Relaxed point defects in CuHgYCaO4 (P2/m)

Each is one defect in a periodic cell, named by the atoms that it adds and removes. Nearby atoms may have rearranged, and its site needn't be the most stable one. Unless it was free, the lattice is the bulk crystal's, which may come from another functional.

Ni in place of one Cu atom (Ca8Cu7Hg8NiO32Y8, charge +1, atomic moments summing to 2 μB), loosely relaxed in r2SCAN:
64
Lattice="-4.1485 7.0677 -6.0207 -4.1485 -7.0677 -6.0207 -12.2507 0 -0.1401" pbc="T T T"
O -14.474 0.001 -10.28
O -8.352 0.001 -10.312
O -17.389 -1.765 -10.177
O -17.39 1.766 -10.177
O -11.261 -1.765 -10.11
O -11.261 1.767 -10.11
Y -15.404 -1.763 -9.128
Ca -18.425 0 -9.131
Ca -12.348 0.001 -9.106
Y -15.404 1.764 -9.128
Y -9.311 -1.805 -9.013
Y -9.311 1.807 -9.013
O -13.419 -1.767 -8.088
O -13.419 1.768 -8.089
O -16.339 -3.546 -7.99
O -7.304 -1.752 -8.038
O -16.343 0 -7.991
O -7.304 1.753 -8.038
O -16.34 3.546 -7.99
O -10.226 -3.537 -7.919
O -10.204 0.001 -7.923
O -10.226 3.538 -7.918
Cu -16.398 0.001 -6.164
Cu -10.275 -7.067 -6.09
Hg -13.304 -5.285 -6.127
Hg -7.247 -5.285 -6.056
Cu -10.273 -3.529 -6.094
Hg -13.334 -1.754 -6.119
Hg -7.217 -1.755 -6.063
Cu -10.275 0.001 -6.09
Hg -13.335 1.756 -6.119
Hg -7.216 1.756 -6.064
Cu -10.273 3.531 -6.094
Hg -13.302 5.287 -6.126
Hg -7.247 5.286 -6.056
Cu -4.15 -3.533 -6.02
Cu -4.149 3.534 -6.02
O -10.319 -3.537 -4.27
O -10.346 0.001 -4.257
O -10.319 3.539 -4.27
O -4.21 -3.545 -4.189
O -4.202 0.001 -4.198
O -4.211 3.547 -4.189
O -13.245 -1.751 -4.144
O -7.13 -1.768 -4.094
O -13.245 1.753 -4.145
O -7.13 1.769 -4.094
Y -11.237 -1.813 -3.171
Y -11.237 1.814 -3.171
Ca -8.201 -3.533 -3.08
Y -5.145 -1.755 -3.057
Ca -8.198 0.001 -3.076
Ca -2.125 0.001 -3.051
Y -5.145 1.757 -3.056
Ca -8.201 3.534 -3.081
Ca -2.074 -3.533 -3.011
Ca -2.074 3.535 -3.011
O -9.288 -1.765 -2.073
O -9.288 1.766 -2.073
O -3.159 -1.766 -2.006
O -3.159 1.767 -2.006
O -12.194 0.001 -1.878
O -6.076 0 -1.899
Ni -12.25 0.001 -0.144

Ni in place of one Cu atom (Ca8Cu7Hg8NiO32Y8, charge +3, atomic moments summing to 2 μB), loosely relaxed in r2SCAN:
64
Lattice="-4.1485 7.0677 -6.0207 -4.1485 -7.0677 -6.0207 -12.2507 0 -0.1401" pbc="T T T"
O -14.471 -0.001 -10.305
O -8.342 -0.01 -10.318
O -17.379 -1.77 -10.173
O -17.373 1.758 -10.168
O -11.245 -1.773 -10.105
O -11.249 1.762 -10.11
Ca -18.462 -3.54 -9.163
Ca -18.461 3.527 -9.165
Ca -12.336 -3.54 -9.091
Y -15.387 -1.772 -9.15
Ca -18.427 -0.007 -9.13
Ca -12.331 -0.006 -9.098
Y -15.387 1.763 -9.136
Ca -12.336 3.527 -9.09
Y -9.289 -1.8 -9.03
Y -9.29 1.79 -9.04
O -13.421 -1.771 -8.089
O -13.416 1.758 -8.083
O -16.31 -3.54 -7.975
O -7.3 -1.763 -8.025
O -16.32 -0.008 -7.965
O -7.304 1.751 -8.032
O -16.311 3.535 -7.974
O -10.2 -3.545 -7.902
O -10.181 -0.003 -7.906
O -10.201 3.526 -7.902
Cu -16.38 -3.537 -6.165
Cu -16.377 -0.011 -6.165
Cu -16.379 3.543 -6.163
Ni -16.374 7.052 -6.165
Hg -13.313 -5.302 -6.117
Hg -7.234 -5.298 -6.056
Cu -10.253 -3.566 -6.095
Hg -13.334 -1.765 -6.121
Hg -7.219 -1.77 -6.052
Cu -10.254 0.004 -6.093
Hg -13.317 1.753 -6.115
Hg -7.233 1.756 -6.058
Cu -10.251 3.533 -6.094
Hg -13.333 5.289 -6.121
Hg -7.221 5.285 -6.052
O -10.315 -3.546 -4.288
O -10.34 -0.002 -4.28
O -10.314 3.529 -4.287
O -4.209 -3.54 -4.215
O -4.196 -0.008 -4.224
O -4.208 3.536 -4.213
O -13.234 -1.76 -4.148
O -7.114 -1.773 -4.084
O -13.229 1.749 -4.142
O -7.118 1.761 -4.09
Y -11.233 -1.806 -3.166
Y -11.231 1.794 -3.153
Ca -8.192 -0.006 -3.069
Y -5.135 1.761 -3.057
Y -5.134 -1.772 -3.046
Ca -2.101 -0.006 -3.033
O -9.291 -1.771 -2.069
O -9.284 1.759 -2.064
O -3.155 -1.773 -2.001
O -3.16 1.759 -2.006
O -12.173 -0.008 -1.869
O -6.047 -0.003 -1.885
Cu -6.106 0.005 -0.074

Ni in place of one Cu atom (Ca8Cu7Hg8NiO32Y8, charge -1, atomic moments summing to 1.9 μB), loosely relaxed in r2SCAN:
64
Lattice="-4.1485 7.0677 -6.0207 -4.1485 -7.0677 -6.0207 -12.2507 0 -0.1401" pbc="T T T"
O -14.371 0.001 -10.314
O -8.539 0 -10.29
O -17.342 -1.81 -10.172
O -17.339 1.81 -10.172
O -11.289 -1.795 -10.091
O -11.289 1.797 -10.09
Y -15.386 -1.77 -9.25
Ca -18.354 0.001 -9.157
Y -15.386 1.773 -9.249
Ca -18.413 -3.504 -9.144
Y -9.293 -1.776 -9.06
Ca -12.341 0.001 -9.074
Y -9.293 1.777 -9.06
Ca -18.412 3.504 -9.145
Ca -12.333 -3.573 -9.005
Ca -12.333 3.574 -9.005
O -13.431 -1.769 -8.09
O -13.43 1.77 -8.089
O -16.283 -3.538 -8.002
O -7.31 -1.726 -8.016
O -16.264 0 -8.031
O -7.309 1.727 -8.017
O -16.281 3.541 -8.002
O -10.151 -3.546 -7.936
O -10.202 0 -7.913
O -10.151 3.547 -7.936
Cu -16.275 -3.604 -6.178
Cu -16.308 0.001 -6.208
Cu -16.275 3.604 -6.178
Cu -10.15 -3.514 -6.109
Hg -13.382 -1.798 -6.12
Cu -10.208 0 -6.086
Hg -13.383 1.8 -6.119
Cu -10.151 3.516 -6.109
Hg -14.211 -5.616 -6.042
Hg -7.305 -5.297 -6.042
Hg -7.311 -1.726 -6.032
Hg -7.309 1.728 -6.033
Hg -7.306 5.299 -6.043
Hg -14.201 5.627 -6.043
O -10.242 -3.511 -4.29
O -10.275 0.001 -4.265
O -10.243 3.514 -4.29
O -4.155 -3.561 -4.214
O -13.229 -1.779 -4.153
O -4.154 0.001 -4.243
O -13.228 1.78 -4.152
O -4.154 3.563 -4.214
O -7.119 -1.734 -4.063
O -7.117 1.736 -4.064
Y -11.179 -1.777 -3.154
Ca -14.31 0 -3.173
Y -11.177 1.778 -3.152
Y -5.096 -1.765 -3.096
Y -5.096 1.766 -3.096
Ca -8.178 0.001 -2.877
O -9.285 -1.796 -2.035
O -3.138 -1.775 -2.004
O -12.274 -0.001 -1.997
O -9.284 1.797 -2.037
O -3.138 1.774 -2.003
O -5.945 0 -1.919
Cu -5.936 0 -0.091
Ni -0.055 -0.002 -0.048

Ni in place of one Cu atom (Ca8Cu7Hg8NiO32Y8, charge -3), relaxed in r2SCAN:
64
Lattice="-4.1485 7.0677 -6.0207 -4.1485 -7.0677 -6.0207 -12.2507 0 -0.1401" pbc="T T T"
Cu -14.424 0 -12.098
Ni -8.297 0.001 -12.034
O -14.509 0.001 -10.28
O -17.373 -1.822 -10.174
O -8.374 0.002 -10.15
O -17.37 1.825 -10.173
O -11.277 -1.827 -10.124
O -11.273 1.827 -10.125
Ca -12.357 0 -9.276
Y -15.449 -1.768 -9.205
Ca -18.45 0.002 -9.191
Y -15.449 1.771 -9.203
Ca -12.349 -3.534 -9.091
Ca -12.349 3.535 -9.091
Ca -6.223 -3.533 -9.021
Y -9.356 -1.765 -9.049
Y -9.355 1.766 -9.045
Ca -6.223 3.535 -9.021
O -13.443 -1.732 -8.115
O -13.441 1.732 -8.115
O -16.35 -3.553 -7.971
O -7.328 -1.753 -7.993
O -16.345 0.001 -7.975
O -7.327 1.756 -7.992
O -16.346 3.557 -7.97
O -10.227 -3.53 -7.903
O -10.272 0 -7.901
O -10.229 3.53 -7.903
Hg -6.303 -5.626 -6.113
Cu -10.273 -3.497 -6.082
Hg -13.301 -1.766 -6.146
Cu -10.277 0.001 -6.078
Hg -13.298 1.767 -6.146
Cu -10.274 3.499 -6.081
Hg -6.286 5.613 -6.116
Hg -14.262 -5.61 -6.046
Cu -4.15 -3.665 -6.011
Hg -7.251 -1.766 -6.017
Cu -4.149 0.001 -6.009
Hg -7.247 1.768 -6.016
Cu -4.15 3.666 -6.01
Hg -14.243 5.628 -6.05
O -10.319 -3.53 -4.26
O -10.281 0.002 -4.256
O -10.322 3.533 -4.26
O -4.206 -3.556 -4.19
O -13.223 -1.754 -4.17
O -4.205 0.001 -4.184
O -13.221 1.755 -4.169
O -4.202 3.555 -4.189
O -7.108 -1.731 -4.047
O -7.105 1.733 -4.047
Y -11.194 -1.768 -3.117
Y -11.192 1.77 -3.113
Y -5.101 -1.767 -2.957
Ca -2.101 -0.001 -2.971
Y -5.101 1.767 -2.955
Ca -8.19 0.002 -2.885
O -9.275 -1.825 -2.039
O -3.179 -1.824 -1.99
O -12.171 -0.001 -2.013
O -9.272 1.827 -2.04
O -3.176 1.823 -1.989
O -6.042 0 -1.876

Ni in place of one Cu atom (Ca8Cu7Hg8NiO32Y8, charge -2, atomic moments summing to 2.7 μB), loosely relaxed in r2SCAN:
64
Lattice="-4.1485 7.0677 -6.0207 -4.1485 -7.0677 -6.0207 -12.2507 0 -0.1401" pbc="T T T"
O -14.339 0.001 -10.3
O -8.604 -0.001 -10.282
O -17.29 -1.772 -10.194
O -17.289 1.779 -10.197
O -11.279 -1.799 -10.098
O -11.278 1.802 -10.098
Ca -18.397 -3.477 -9.204
Y -15.381 -1.771 -9.246
Ca -18.325 0.003 -9.212
Y -15.381 1.774 -9.248
Ca -18.397 3.479 -9.205
Ca -12.327 0.002 -9.079
Ca -12.332 -3.59 -9.024
Y -9.294 -1.776 -9.047
Y -9.293 1.777 -9.048
Ca -12.332 3.592 -9.024
O -13.401 -1.775 -8.094
O -13.403 1.778 -8.093
O -16.328 -3.495 -8.012
O -7.29 -1.718 -8.042
O -16.258 0.001 -8.019
O -7.291 1.72 -8.041
O -16.33 3.496 -8.012
O -10.158 -3.544 -7.917
O -10.208 0.001 -7.888
O -10.157 3.545 -7.918
Cu -16.349 -3.556 -6.175
Cu -16.325 0.002 -6.198
Cu -16.35 3.556 -6.175
Hg -7.236 -5.294 -6.056
Cu -10.165 -3.503 -6.091
Hg -13.323 -1.819 -6.125
Hg -7.235 -1.728 -6.057
Cu -10.244 0 -6.058
Hg -7.235 1.731 -6.057
Hg -13.325 1.824 -6.124
Cu -10.164 3.505 -6.092
Hg -7.234 5.297 -6.056
Hg -14.406 -5.485 -6.029
Hg -14.4 5.463 -6.029
O -10.247 -3.499 -4.272
O -10.247 3.503 -4.273
O -4.211 -3.531 -4.194
O -13.203 -1.784 -4.158
O -10.311 0.001 -4.239
O -4.157 0.001 -4.229
O -13.202 1.786 -4.156
O -4.213 3.532 -4.192
O -7.088 -1.729 -4.085
O -7.087 1.731 -4.084
Ca -14.301 0 -3.207
Y -11.172 -1.778 -3.075
Y -5.092 -1.763 -3.069
Y -11.17 1.78 -3.073
Y -5.092 1.764 -3.067
Ca -8.174 0.002 -2.882
O -9.241 -1.78 -2.057
O -9.24 1.783 -2.055
O -3.106 -1.788 -2.019
O -12.317 -0.001 -1.999
O -3.105 1.788 -2.018
O -5.938 0 -1.898
Cu -5.915 0 -0.074
Ni -0.121 -0.001 -0.045

Ni in place of one Cu atom (Ca16Cu15Hg16NiO64Y16, atomic moments summing to 1.1 μB), relaxed in r2SCAN:
128
Lattice="0 14.1353 0 -12.2507 7.0677 -0.1401 -3.9538 7.0677 11.9013" pbc="T T T"
Cu -6.125 3.534 -0.07
Hg -9.233 8.814 -0.104
Cu -6.126 10.601 -0.07
Hg -9.185 12.364 -0.104
Cu -6.129 14.135 -0.069
Hg -9.184 15.905 -0.104
Hg -9.229 19.457 -0.104
Cu 0.001 3.525 0
Cu 0 7.066 -0.001
Cu -0.001 10.61 0
O -12.304 10.598 1.69
O -12.302 14.135 1.688
O -12.304 17.673 1.692
O -12.31 21.204 1.659
O -6.177 7.068 1.758
O -6.179 10.602 1.759
O -6.179 14.135 1.76
O -6.178 17.668 1.759
O -2.974 5.3 1.934
O -9.106 8.834 1.868
O -2.974 8.834 1.934
O -9.101 12.367 1.866
O -2.969 12.369 1.938
O -9.1 15.903 1.866
O -2.968 15.902 1.938
O -9.106 19.437 1.868
Ca -4.054 3.533 2.932
Y -7.116 5.3 2.896
Ca -10.169 7.068 2.873
Ca -4.054 7.067 2.937
Y -7.116 8.836 2.896
Ca -10.177 10.601 2.871
Ca -4.054 10.603 2.932
Y -7.114 12.368 2.903
Ca -10.177 14.135 2.87
Ca -4.051 14.135 2.933
Y -7.114 15.903 2.903
Ca -10.177 17.67 2.871
Y -0.99 5.302 2.972
Y -0.99 8.832 2.972
Y -0.994 12.365 2.98
Y -0.994 15.906 2.981
O -5.131 5.299 3.944
O -11.258 8.831 3.876
O -5.132 8.836 3.944
O -11.257 12.368 3.876
O -5.128 12.369 3.945
O -11.257 15.902 3.876
O -5.127 15.902 3.944
O -11.258 19.441 3.875
O -1.926 3.532 4.12
O -8.05 7.068 4.051
O -1.928 7.067 4.121
O -8.052 10.6 4.051
O -1.927 10.602 4.12
O -8.051 14.135 4.051
O -1.923 14.136 4.122
O -8.051 17.671 4.051
Hg -11.166 12.368 5.846
Hg -11.166 15.902 5.846
Hg -11.164 19.439 5.847
Cu -14.224 21.203 5.811
Hg -11.164 22.968 5.847
Cu -1.977 3.534 5.949
Hg -5.042 5.303 5.914
Cu -8.103 7.068 5.881
Cu -1.981 7.067 5.95
Hg -5.042 8.832 5.914
Cu -8.102 10.6 5.88
Cu -1.977 10.602 5.949
Hg -5.04 12.368 5.915
Cu -8.102 14.135 5.88
Hg -5.04 15.902 5.915
Cu -8.102 17.671 5.88
O -14.284 14.135 7.639
O -14.277 17.669 7.638
O -14.277 21.203 7.64
O -14.277 24.737 7.639
O -8.153 10.6 7.71
O -8.154 14.135 7.709
O -8.153 17.671 7.709
O -8.155 21.203 7.71
O -11.077 12.369 7.816
O -11.078 15.901 7.816
O -11.074 19.434 7.817
O -11.074 22.971 7.817
O -4.947 8.829 7.886
O -4.948 12.368 7.885
O -4.948 15.902 7.885
O -4.947 19.441 7.885
Ca -12.151 10.603 8.829
Y -15.211 12.362 8.779
Ca -12.154 14.135 8.828
Y -15.21 15.909 8.779
Ca -12.151 17.667 8.829
Y -15.215 19.436 8.788
Ca -12.151 21.203 8.824
Y -15.215 22.969 8.788
Ca -6.027 10.601 8.89
Y -9.091 12.368 8.858
Ca -6.028 14.135 8.891
Y -9.091 15.903 8.858
Ca -6.028 17.67 8.89
Y -9.09 19.435 8.864
Ca -6.037 21.203 8.888
Y -9.089 22.971 8.865
O -13.237 12.369 9.823
O -13.237 15.902 9.823
O -13.231 19.436 9.827
O -13.231 22.97 9.827
O -7.099 8.834 9.893
O -7.104 12.367 9.895
O -7.105 15.903 9.895
O -7.1 19.437 9.893
O -10.026 10.603 10.002
O -10.025 14.135 10.001
O -10.026 17.668 10.002
O -10.028 21.203 10.003
O -3.894 7.068 10.097
O -3.901 10.598 10.071
O -3.902 14.135 10.071
O -3.902 17.672 10.071
Cu -10.075 14.136 11.83
Ni -3.953 7.069 11.899
Hg -6.976 8.816 11.865
Hg -7.02 12.365 11.865
Hg -7.022 15.905 11.865
Hg -6.976 19.457 11.865
